Relaxed structures from a DFT study of C on O's site in a stack of orthorhombic Hf0.5Zr0.5O2 between W(001) electrodes

They can include metastable forms and reference structures, such as a clean host or a free molecule. Learned potentials proposed many of the starting structures, and made any amorphous part.

A periodic cell (CHf30O119W78Zr30), relaxed in r2SCAN:
258
Lattice="11.3919 0 0 0.3881 11.6729 0 0.2704 -0.4301 26.0584" pbc="T T T"
W 8.31 4.233 0.049
W 10.21 6.949 0.036
W 10.895 2.417 0.078
W 4.009 3.308 0.066
W 9.477 11.44 0.057
W 8.694 2.019 1.423
W 10.567 4.712 1.42
W 9.817 9.176 1.445
W 2.812 10.053 1.447
W 7.249 10.976 1.437
W 11.276 0.203 1.462
W 1.729 2.914 1.46
W 6.161 3.804 1.46
W 3.609 5.561 1.509
W 7.996 6.516 1.455
W 1.003 7.415 1.464
W 5.439 8.33 1.516
W 4.238 1.112 1.57
W 6.499 1.561 3.019
W 2.082 0.659 3.11
W 10.923 2.468 3.087
W 3.929 3.357 3.125
W 8.36 4.269 3.099
W 1.358 5.137 3.061
W 5.799 6.07 3.078
W 10.189 6.958 3.101
W 3.219 7.83 3.076
W 7.625 8.744 3.1
W 0.642 9.636 3.113
W 5.032 10.527 3.074
W 9.466 11.423 3.084
W 11.296 0.219 4.617
W 4.275 1.108 4.638
W 8.743 2.035 4.576
W 1.735 2.905 4.616
W 6.148 3.845 4.597
W 10.538 4.724 4.588
W 3.565 5.597 4.64
W 7.988 6.528 4.646
W 1.001 7.395 4.621
W 2.849 10.089 4.614
W 7.256 10.98 4.566
W 5.424 8.289 4.669
W 9.839 9.187 4.652
W 6.542 1.618 6.004
W 10.918 2.493 6.22
W 1.316 5.097 6.197
W 5.776 6.003 6.209
W 3.179 7.834 6.212
W 5.045 10.524 6.22
W 9.468 11.424 6.18
W 2.101 0.636 6.306
W 3.949 3.388 6.259
W 8.348 4.274 6.255
W 10.174 6.937 6.277
W 7.635 8.819 6.296
W 0.683 9.664 6.253
W 7.221 11.21 7.571
W 11.143 0.226 7.681
W 4.53 1.258 7.698
W 1.723 2.882 7.655
W 10.504 4.719 7.665
W 1.003 7.351 7.678
W 2.934 10.026 7.7
W 8.696 1.973 7.754
W 6.205 3.783 7.772
W 3.462 5.61 7.818
W 7.888 6.771 7.823
W 5.377 7.924 7.801
W 10.089 9.159 7.875
C 6.628 1.743 8.201
O 9.859 0.964 9.295
O 1.913 6.186 9.26
O 4.409 6.879 9.302
O 6.937 10.87 9.46
O 0.918 2.443 9.615
Hf 2.335 0.713 9.73
O 4.348 1 9.693
O 10.967 4.771 9.72
O 3.179 10.338 9.671
O 9.622 9.727 9.786
Hf 7.708 9.068 9.965
Hf 9.044 5.795 10.129
Hf 10.325 2.776 10.248
Hf 6.311 1.062 10.323
Hf 1.73 4.313 10.258
Hf 5.577 5.376 10.255
Hf 4.23 8.771 10.405
Hf 0.848 7.461 10.535
Hf 10.999 11.094 10.533
O 3.516 4.641 11.255
O 6.03 9.083 11.296
O 1.111 -0.119 11.371
O 2.593 2.071 11.45
O 7.831 2.072 11.408
O 10.413 6.842 11.356
O 11.751 9.22 11.405
O 9.342 4.188 11.518
O 7.379 5.851 11.531
O 2.61 8.084 11.547
O 4.915 6.863 11.683
O 7.452 11.284 11.695
O 10.394 1.309 11.775
O 5.791 3.872 11.769
O 0.452 3.517 11.892
O 1.346 5.893 11.854
O 8.291 8.37 11.896
O 3.932 10.303 12.1
O 5.175 1.232 12.153
O 9.985 10.656 12.31
Zr 4.104 2.904 12.597
Zr 7.624 3.854 12.649
Zr 0.942 1.631 12.694
Zr 3.264 6.262 12.742
Zr 2.051 9.919 12.718
Zr 8.489 0.606 12.798
Zr 10.956 5.161 12.808
Zr 6.575 7.501 12.765
Zr 10.085 8.659 12.761
Zr 5.74 10.931 12.816
O 3.458 4.562 13.927
O 10.389 6.91 13.942
O 1.044 -0.098 13.953
O 2.609 2.062 14.001
O 7.949 2.291 14.028
O 9.45 4.422 14.031
O 0.539 9.058 14.008
O 5.932 9.197 13.994
O 4.979 6.733 14.123
O 7.463 11.429 14.159
O 6.997 4.993 14.367
O 2.534 7.284 14.42
O 11.535 2.596 14.459
O 5.292 2.904 14.489
O 0.797 5.211 14.513
O 7.737 7.543 14.516
O 4.624 0.178 14.633
O 9.751 0.575 14.586
O 9.492 9.506 14.625
O 3.166 9.855 14.599
Hf 11.185 10.649 15.249
Hf 2.717 0.189 15.314
Hf 6.289 1.337 15.331
Hf 9.666 2.545 15.302
Hf 1.862 3.607 15.278
Hf 5.144 4.879 15.282
Hf 8.723 5.957 15.283
Hf 0.654 7.246 15.277
Hf 4.255 8.305 15.33
Hf 7.578 9.57 15.328
O 10.284 6.696 16.447
O 2.452 1.879 16.544
O 3.373 4.373 16.508
O 1.298 11.379 16.54
O 7.841 2.054 16.576
O 9.341 4.226 16.555
O 4.885 6.55 16.645
O 11.818 8.89 16.623
O 5.787 9.047 16.553
O 7.305 11.214 16.612
O 0.693 3.629 17.006
O 5.829 3.948 17.041
O 1.337 6.291 17.032
O 10.047 10.665 16.982
O 5.166 1.33 17.077
O 10.299 1.639 17.057
O 7.595 5.975 17.052
O 3.111 8.318 17.065
O 8.217 8.604 17.059
O 3.718 10.956 17.108
Zr 10.986 5.16 17.745
Zr 8.608 0.495 17.822
Zr 10.072 8.682 17.83
Zr 0.787 1.566 17.851
Zr 4.095 2.863 17.87
Zr 7.679 3.94 17.869
Zr 3.18 6.324 17.882
Zr 6.518 7.522 17.871
Zr 2.029 9.853 17.902
Zr 5.61 10.984 17.85
O 10.412 6.945 18.947
O 7.034 -0.167 19.104
O 1.153 -0.065 19.121
O 2.56 2.174 19.106
O 9.516 4.443 19.114
O 3.537 4.645 19.085
O 5.934 9.325 19.123
O 7.981 2.297 19.178
O 5.068 6.855 19.271
O 0.548 9.145 19.357
O 9.444 9.778 19.441
O 9.791 0.591 19.507
O 0.856 5.243 19.509
O 4.648 0.321 19.611
O 11.508 2.603 19.568
O 5.292 2.906 19.649
O 7.052 4.97 19.636
O 7.833 7.654 19.567
O 3.331 9.831 19.622
O 2.636 7.298 19.65
Hf 0.664 7.196 20.222
Hf 8.837 6.068 20.311
Hf 7.592 9.668 20.253
Hf 2.814 0.06 20.444
Hf 6.429 1.34 20.425
Hf 9.645 2.548 20.41
Hf 1.784 3.631 20.354
Hf 5.132 4.998 20.366
Hf 4.346 8.356 20.616
Hf 11.116 10.744 20.571
O 10.41 6.692 21.423
O 3.286 4.425 21.636
O 7.538 11.189 21.596
O 2.535 1.827 21.654
O 9.452 4.319 21.719
O 6.173 8.921 21.721
O 1.46 11.213 21.689
O 7.935 2.205 21.778
O 10.292 1.04 21.878
O 4.849 6.511 21.887
O 10.401 9.563 21.935
O 0.566 3.43 22.029
O 5.783 3.885 22.01
O 7.673 6.255 22.014
O 1.326 6.422 21.977
O 5.252 1.205 22.114
O 4.101 10.794 22.098
O 3.11 8.282 22.278
Zr 4.149 2.796 22.584
Zr 7.597 4.302 22.722
Zr 0.781 1.347 22.754
Zr 11.178 5.319 22.782
Zr 3.058 6.294 23.046
Zr 6.019 10.982 22.98
Zr 6.42 7.419 23.336
Zr 8.886 1.237 23.514
Zr 2.86 9.884 23.624
Zr 10.2 8.937 23.936
O 6.954 0.665 24.029
O 1.511 5.068 24.004
O 8.047 8.472 23.975
O 0.932 9.236 24.029
O 1.941 0.302 24.1
O 6.586 5.433 24.134
O 10.379 6.652 24.101
O 5.195 9.403 24.128
O 9.772 11.016 24.108
O 10.861 1.901 24.212
O 8.51 3.272 24.206
O 3.835 3.457 24.348
W 6.426 0.847 25.901
W 1.775 5.04 25.917
W 5.172 10.247 25.934
W 2.453 0.114 26.034
W 6 5.848 25.958
W 3.645 7.15 25.983
W 7.834 8.276 26.035
W 0.937 9.212 26.047

A periodic cell (CHf30O119W78Zr30), relaxed in r2SCAN:
258
Lattice="11.3919 0 0 0.3881 11.6729 0 0.2704 -0.4301 26.0584" pbc="T T T"
W 10.207 6.93 0.042
W 10.883 2.397 0.084
W 3.992 3.299 0.09
W 8.308 4.219 0.06
W 9.484 11.433 0.067
W 8.696 2.002 1.434
W 10.57 4.697 1.433
W 9.823 9.161 1.444
W 7.258 10.96 1.448
W 11.282 0.184 1.465
W 1.728 2.9 1.469
W 6.164 3.789 1.479
W 3.613 5.546 1.518
W 8 6.501 1.464
W 1.009 7.403 1.469
W 5.448 8.314 1.524
W 2.823 10.038 1.461
W 4.251 1.105 1.575
W 2.096 0.644 3.116
W 6.5 1.539 3.079
W 10.923 2.453 3.091
W 3.939 3.349 3.139
W 8.36 4.242 3.099
W 1.366 5.13 3.062
W 5.806 6.042 3.09
W 10.193 6.943 3.109
W 3.225 7.815 3.087
W 7.633 8.733 3.111
W 0.648 9.617 3.126
W 5.041 10.511 3.087
W 9.474 11.404 3.103
W 11.302 0.195 4.619
W 4.299 1.097 4.644
W 8.721 1.991 4.583
W 1.749 2.894 4.614
W 6.139 3.789 4.633
W 10.556 4.718 4.599
W 3.572 5.591 4.646
W 7.992 6.508 4.65
W 1.005 7.389 4.631
W 9.84 9.168 4.648
W 2.854 10.071 4.624
W 7.26 10.971 4.58
W 5.433 8.274 4.678
W 6.552 1.591 6.236
W 10.908 2.467 6.19
W 8.379 4.241 6.162
W 1.328 5.096 6.197
W 5.775 5.969 6.214
W 3.193 7.835 6.226
W 5.055 10.512 6.226
W 9.468 11.385 6.212
W 2.11 0.643 6.292
W 3.943 3.383 6.283
W 10.189 6.943 6.31
W 7.649 8.757 6.303
W 0.68 9.643 6.292
W 4.37 1.239 7.647
W 7.239 11.044 7.562
W 11.195 0.219 7.696
W 8.836 2.028 7.69
W 1.688 2.918 7.655
W 10.464 4.705 7.708
W 1.031 7.302 7.674
W 2.948 10.061 7.712
W 3.482 5.599 7.822
W 7.776 6.504 7.788
W 5.424 7.942 7.833
W 9.996 9.315 7.839
W 6.348 3.842 7.875
C 8.441 4.211 8.433
O 9.872 1.02 9.286
O 1.943 6.161 9.28
O 4.427 6.894 9.294
O 7.159 11.472 9.5
O 4.323 1.183 9.64
O 0.847 2.463 9.616
Hf 2.309 0.766 9.717
O 3.205 10.386 9.675
O 10.94 4.789 9.751
O 9.663 9.763 9.824
Hf 6.247 1.731 10.092
Hf 7.659 9.586 10.127
Hf 8.986 5.851 10.175
Hf 10.209 2.828 10.301
Hf 1.729 4.274 10.296
Hf 5.515 5.337 10.269
Hf 4.212 8.787 10.398
Hf 0.871 7.438 10.541
Hf 11.044 11.138 10.505
O 3.584 4.654 11.244
O 7.946 2.074 11.332
O 5.973 9.174 11.309
O 1.14 -0.077 11.376
O 2.568 2.172 11.429
O 10.442 6.868 11.372
O 11.795 9.23 11.359
O 7.31 5.831 11.506
O 5.845 3.704 11.642
O 9.322 4.271 11.589
O 2.616 8.074 11.556
O 4.924 6.894 11.681
O 10.408 1.327 11.771
O 7.62 10.975 11.791
O 0.389 3.521 11.892
O 1.369 5.859 11.864
O 8.293 8.362 11.864
O 5.264 1.246 12.068
O 3.912 10.331 12.117
O 10.14 10.687 12.368
Zr 4.125 2.878 12.603
Zr 0.928 1.652 12.691
Zr 7.624 3.857 12.682
Zr 6.582 7.558 12.742
Zr 10.098 8.677 12.726
Zr 2.042 9.941 12.705
Zr 5.769 10.972 12.736
Zr 8.498 0.564 12.769
Zr 10.954 5.193 12.822
Zr 3.28 6.283 12.75
O 1.036 -0.086 13.95
O 3.474 4.563 13.91
O 10.379 6.931 13.946
O 2.612 2.069 13.983
O 7.956 2.286 13.992
O 0.54 9.051 14
O 5.933 9.229 13.975
O 9.455 4.43 14.062
O 4.986 6.747 14.121
O 7.054 -0.19 14.155
O 6.993 4.992 14.35
O 2.541 7.279 14.43
O 11.539 2.597 14.467
O 5.311 2.922 14.45
O 0.796 5.221 14.522
O 7.721 7.546 14.501
O 4.611 0.214 14.586
O 9.738 0.587 14.583
O 9.474 9.522 14.599
O 3.151 9.858 14.608
Hf 11.176 10.655 15.223
Hf 2.721 0.191 15.297
Hf 6.281 1.349 15.321
Hf 9.66 2.551 15.295
Hf 1.861 3.611 15.275
Hf 5.137 4.899 15.284
Hf 8.722 5.977 15.288
Hf 0.654 7.258 15.277
Hf 4.254 8.324 15.324
Hf 7.569 9.59 15.306
O 10.283 6.703 16.448
O 2.451 1.885 16.531
O 3.376 4.379 16.496
O 5.784 9.059 16.546
O 1.287 11.387 16.533
O 7.841 2.062 16.56
O 9.339 4.234 16.565
O 4.883 6.558 16.646
O 11.811 8.898 16.616
O 7.3 11.222 16.602
O 0.698 3.637 17.006
O 5.831 3.946 17.024
O 7.585 5.981 17.042
O 1.334 6.302 17.04
O 8.214 8.607 17.039
O 10.04 10.669 16.967
O 5.157 1.334 17.067
O 10.296 1.649 17.055
O 3.111 8.328 17.066
O 3.717 10.965 17.099
Zr 10.985 5.164 17.747
Zr 8.609 0.5 17.811
Zr 0.787 1.57 17.84
Zr 10.064 8.688 17.821
Zr 5.607 10.99 17.844
Zr 4.093 2.869 17.865
Zr 7.679 3.945 17.865
Zr 3.176 6.338 17.886
Zr 6.514 7.533 17.864
Zr 2.021 9.865 17.889
O 10.411 6.952 18.947
O 7.035 -0.162 19.097
O 1.153 -0.058 19.118
O 2.558 2.183 19.095
O 9.514 4.448 19.119
O 3.542 4.653 19.078
O 5.935 9.332 19.117
O 7.978 2.302 19.172
O 5.068 6.867 19.272
O 0.55 9.151 19.353
O 9.444 9.781 19.436
O 9.786 0.592 19.503
O 0.853 5.248 19.514
O 4.647 0.326 19.607
O 11.505 2.606 19.564
O 5.29 2.909 19.648
O 7.048 4.978 19.624
O 7.836 7.658 19.557
O 3.331 9.834 19.613
O 2.635 7.301 19.657
Hf 0.658 7.204 20.224
Hf 7.592 9.671 20.247
Hf 8.834 6.072 20.312
Hf 2.813 0.057 20.439
Hf 6.431 1.342 20.42
Hf 9.644 2.547 20.406
Hf 1.78 3.633 20.351
Hf 5.133 5.007 20.363
Hf 4.344 8.366 20.617
Hf 11.114 10.746 20.569
O 10.406 6.691 21.424
O 2.533 1.825 21.643
O 3.283 4.431 21.632
O 7.54 11.19 21.594
O 9.453 4.316 21.725
O 6.178 8.922 21.72
O 1.464 11.21 21.69
O 7.935 2.201 21.776
O 10.294 1.036 21.876
O 4.849 6.516 21.89
O 10.404 9.562 21.934
O 0.568 3.427 22.03
O 5.787 3.892 22.006
O 7.668 6.251 22.011
O 1.321 6.428 21.982
O 5.254 1.202 22.112
O 4.106 10.786 22.091
O 3.106 8.285 22.276
Zr 4.152 2.795 22.564
Zr 7.599 4.298 22.728
Zr 0.784 1.344 22.756
Zr 11.18 5.316 22.782
Zr 3.057 6.302 23.042
Zr 6.022 10.973 22.979
Zr 6.42 7.416 23.341
Zr 8.885 1.227 23.512
Zr 2.855 9.887 23.621
Zr 10.204 8.936 23.942
O 6.954 0.65 24.036
O 1.521 5.059 24.007
O 8.051 8.464 23.982
O 0.932 9.235 24.032
O 1.95 0.305 24.102
O 6.594 5.433 24.14
O 10.383 6.641 24.108
O 5.204 9.389 24.127
O 9.778 11.011 24.112
O 10.86 1.89 24.215
O 8.503 3.257 24.215
O 3.857 3.387 24.349
W 6.451 0.814 25.922
W 1.782 5.034 25.919
W 5.175 10.221 25.938
W 2.468 0.092 26.038
W 6.005 5.837 25.968
W 3.644 7.137 25.99
W 7.837 8.273 26.043
W 0.954 9.207 26.053

A periodic cell (CHf30O119W78Zr30), relaxed in r2SCAN:
258
Lattice="11.3919 0 0 0.3881 11.6729 0 0.2704 -0.4301 26.0584" pbc="T T T"
W 10.2 6.942 0.045
W 10.877 2.416 0.089
W 3.993 3.3 0.083
W 8.293 4.214 0.064
W 9.466 11.437 0.069
W 8.678 2.015 1.446
W 10.554 4.707 1.432
W 9.799 9.173 1.445
W 2.797 10.057 1.444
W 11.257 0.206 1.472
W 1.714 2.916 1.474
W 6.147 3.799 1.488
W 3.598 5.56 1.519
W 7.982 6.509 1.465
W 0.989 7.417 1.465
W 5.425 8.333 1.517
W 7.235 10.977 1.46
W 4.232 1.119 1.59
W 2.061 0.668 3.114
W 6.486 1.558 3.055
W 10.901 2.468 3.11
W 3.922 3.364 3.149
W 8.341 4.258 3.124
W 1.351 5.137 3.078
W 5.787 6.061 3.098
W 10.176 6.949 3.109
W 3.202 7.831 3.081
W 7.607 8.741 3.102
W 0.617 9.637 3.117
W 5.011 10.53 3.075
W 9.441 11.417 3.107
W 11.259 0.222 4.626
W 8.708 2.013 4.612
W 1.723 2.913 4.632
W 6.133 3.832 4.646
W 10.529 4.715 4.605
W 0.985 7.394 4.619
W 9.815 9.177 4.643
W 2.809 10.099 4.596
W 7.234 10.97 4.613
W 4.26 1.134 4.657
W 3.57 5.606 4.66
W 7.968 6.511 4.654
W 5.409 8.294 4.65
W 6.508 1.563 6.079
W 10.896 2.492 6.244
W 1.331 5.106 6.224
W 3.178 7.86 6.205
W 4.996 10.578 6.178
W 9.413 11.398 6.228
W 2.075 0.656 6.297
W 3.942 3.405 6.291
W 8.343 4.243 6.267
W 5.788 6.036 6.279
W 10.179 6.925 6.287
W 7.642 8.77 6.278
W 0.634 9.662 6.255
W 11.125 0.236 7.681
W 1.706 2.867 7.667
W 10.509 4.706 7.68
W 0.992 7.377 7.677
W 5.383 8.322 7.694
W 2.827 10.069 7.666
W 7.032 10.999 7.679
W 4.504 1.271 7.777
W 8.658 1.893 7.801
W 6.226 3.743 7.754
W 3.479 5.678 7.81
W 7.94 6.607 7.83
W 9.983 9.198 7.85
C 6.622 1.625 8.29
O 6.036 9.876 9.196
O 9.852 0.965 9.311
O 1.971 6.22 9.268
O 4.472 7.17 9.266
O 3.058 10.413 9.622
O 0.951 2.47 9.655
O 10.997 4.764 9.721
Hf 2.3 0.756 9.823
O 4.305 1.101 9.778
Hf 5.944 5.862 9.799
O 9.547 9.734 9.751
Hf 7.689 8.915 9.946
Hf 9.172 5.862 10.165
Hf 10.308 2.768 10.293
Hf 1.72 4.355 10.262
Hf 4.282 9 10.303
Hf 6.2 1.59 10.515
Hf 10.997 11.054 10.484
Hf 0.954 7.513 10.557
O 8.063 2.139 11.322
O 7.318 11.44 11.298
O 1.067 -0.154 11.393
O 10.514 6.891 11.37
O 6.011 8.916 11.447
O 11.768 9.234 11.418
O 9.41 4.237 11.53
O 3.338 4.432 11.465
O 7.453 5.788 11.468
O 2.746 8.133 11.536
O 2.584 1.883 11.596
O 5.859 3.476 11.569
O 5.026 6.488 11.674
O 10.431 1.283 11.786
O 0.483 3.518 11.91
O 1.372 5.94 11.852
O 8.308 8.287 11.898
O 3.943 10.418 12.017
O 9.866 10.623 12.204
O 5.154 1.194 12.327
Zr 7.616 3.901 12.557
Zr 8.489 0.608 12.688
Zr 4.059 2.885 12.69
Zr 3.323 6.203 12.7
Zr 2.083 9.924 12.715
Zr 5.798 10.864 12.695
Zr 0.912 1.606 12.753
Zr 11.004 5.155 12.836
Zr 6.552 7.371 12.8
Zr 10.087 8.651 12.754
O 7.904 2.273 13.947
O 10.403 6.905 13.949
O 1.064 -0.099 13.982
O 9.439 4.413 14.024
O 3.495 4.585 14.013
O 0.54 9.085 14.001
O 5.929 9.183 13.995
O 7.484 11.367 13.985
O 2.605 2.078 14.089
O 4.957 6.773 14.129
O 6.95 5.057 14.22
O 2.531 7.293 14.399
O 9.747 0.571 14.501
O 11.526 2.615 14.495
O 5.295 2.924 14.542
O 0.807 5.209 14.538
O 7.753 7.535 14.535
O 9.503 9.512 14.61
O 3.181 9.868 14.56
O 4.652 0.121 14.664
Hf 6.289 1.297 15.242
Hf 11.187 10.661 15.247
Hf 2.75 0.193 15.328
Hf 9.622 2.539 15.253
Hf 1.865 3.617 15.331
Hf 5.158 4.894 15.31
Hf 8.754 5.955 15.274
Hf 0.684 7.262 15.272
Hf 4.245 8.325 15.314
Hf 7.574 9.551 15.282
O 10.281 6.7 16.447
O 7.832 2.063 16.523
O 9.35 4.222 16.543
O 5.788 9.059 16.548
O 7.332 11.23 16.521
O 1.304 11.372 16.549
O 2.455 1.87 16.589
O 3.382 4.373 16.553
O 4.884 6.562 16.647
O 11.813 8.891 16.619
O 5.188 1.332 17.046
O 10.296 1.633 17.009
O 7.577 5.965 17.006
O 1.338 6.291 17.037
O 10.049 10.668 16.979
O 0.707 3.628 17.057
O 5.827 3.962 17.071
O 3.099 8.318 17.058
O 8.211 8.613 17.052
O 3.722 10.946 17.12
Zr 10.985 5.166 17.748
Zr 8.606 0.513 17.783
Zr 10.064 8.684 17.822
Zr 5.635 10.988 17.799
Zr 0.772 1.561 17.857
Zr 4.106 2.84 17.882
Zr 7.684 3.941 17.858
Zr 3.183 6.318 17.887
Zr 6.512 7.526 17.853
Zr 2.026 9.849 17.906
O 10.406 6.946 18.948
O 7.04 -0.182 19.056
O 1.142 -0.066 19.131
O 2.566 2.155 19.134
O 9.511 4.442 19.11
O 3.529 4.639 19.106
O 5.921 9.327 19.104
O 7.976 2.288 19.154
O 5.065 6.853 19.265
O 0.547 9.144 19.355
O 9.791 0.592 19.481
O 0.847 5.245 19.522
O 9.448 9.761 19.454
O 4.655 0.315 19.582
O 11.505 2.598 19.582
O 7.053 4.968 19.628
O 7.824 7.646 19.552
O 3.317 9.835 19.638
O 5.291 2.902 19.665
O 2.632 7.298 19.653
Hf 0.657 7.199 20.226
Hf 7.581 9.662 20.229
Hf 8.832 6.067 20.31
Hf 2.817 0.077 20.43
Hf 6.428 1.322 20.403
Hf 9.635 2.541 20.404
Hf 1.786 3.63 20.359
Hf 5.134 4.998 20.367
Hf 4.34 8.357 20.605
Hf 11.119 10.749 20.56
O 10.402 6.694 21.426
O 7.529 11.191 21.567
O 2.534 1.828 21.669
O 9.448 4.317 21.72
O 3.28 4.428 21.652
O 6.171 8.924 21.713
O 1.463 11.219 21.691
O 7.931 2.202 21.767
O 10.284 1.036 21.872
O 4.846 6.514 21.886
O 10.425 9.568 21.944
O 0.566 3.433 22.04
O 5.782 3.897 22.019
O 7.666 6.255 22.011
O 1.318 6.434 21.987
O 5.256 1.205 22.096
O 4.1 10.809 22.099
O 3.112 8.288 22.278
Zr 4.153 2.794 22.584
Zr 7.596 4.302 22.727
Zr 0.775 1.347 22.757
Zr 11.176 5.319 22.784
Zr 3.055 6.296 23.043
Zr 6.017 10.982 22.969
Zr 6.414 7.418 23.332
Zr 8.877 1.231 23.511
Zr 2.856 9.894 23.613
Zr 10.198 8.937 23.926
O 6.947 0.659 24.031
O 1.507 5.071 24.014
O 8.04 8.472 23.982
O 0.933 9.231 24.036
O 1.927 0.301 24.11
O 6.587 5.439 24.14
O 10.366 6.647 24.109
O 5.19 9.411 24.126
O 9.754 11.008 24.116
O 10.846 1.89 24.218
O 8.489 3.259 24.217
O 3.833 3.423 24.356
W 6.42 0.837 25.911
W 1.759 5.039 25.928
W 5.16 10.257 25.931
W 2.455 0.117 26.038
W 5.998 5.848 25.966
W 3.638 7.144 25.991
W 7.807 8.271 26.041
W 0.918 9.217 26.052
